Relaxed surfaces of AlS (P-62c)

Miller indices refer to the conventional cell with roughly a = 9.5 Å, c = 16.3 Å. A slab's termination, or an adsorbate's site, needn't be the most stable one. Unless it was free, the lattice is the bulk crystal's, which may come from another functional.

A (0001) slab (28 Al and 28 S atoms), relaxed in r2SCAN+rVV10:
56
Lattice="9.4197 0 0 -4.7099 8.1577 0 0 0 26.8461" pbc="T T F"
S 4.037 0.779 6.968
S 0.672 1.947 6.975
S 6.727 3.106 6.968
S 3.366 4.272 6.968
S 0 5.438 6.963
S -3.36 6.603 6.975
S 2.688 7.766 6.975
Al 0 0 8.016
Al 6.054 1.166 8.022
Al 2.693 2.332 8.022
Al -0.678 3.502 8.02
Al 5.383 4.659 8.022
Al 2.016 5.82 8.02
Al -1.338 6.994 8.02
Al 0 0 10.602
Al 6.052 1.166 10.615
Al 2.694 2.333 10.615
Al -0.682 3.505 10.613
Al 5.383 4.658 10.615
Al 2.015 5.814 10.613
Al -1.333 6.996 10.613
S 0.665 1.947 11.647
S -3.356 6.609 11.647
S 2.692 7.76 11.647
S 4.036 0.781 11.672
S 6.726 3.105 11.672
S 3.368 4.272 11.672
S 0 5.438 11.677
S 7.401 0.398 15.199
S 1.354 1.549 15.199
S 4.71 2.719 15.17
S -1.342 3.886 15.174
S 2.016 5.053 15.174
S 5.374 6.211 15.199
S -0.674 7.377 15.174
Al 0 0 16.244
Al 3.377 1.162 16.234
Al 6.725 2.343 16.234
Al 0.674 3.5 16.231
Al 4.028 4.652 16.234
Al -2.016 5.825 16.231
Al 1.342 6.991 16.231
Al 0 0 18.83
Al 3.372 1.164 18.826
Al 6.726 2.338 18.826
Al 0.673 3.498 18.824
Al 4.032 4.655 18.826
Al -2.017 5.826 18.824
Al 1.344 6.991 18.824
S 7.398 0.392 19.871
S 1.35 1.555 19.871
S 4.71 2.719 19.883
S -1.344 3.885 19.878
S 2.017 5.051 19.878
S 5.382 6.211 19.871
S -0.673 7.379 19.878
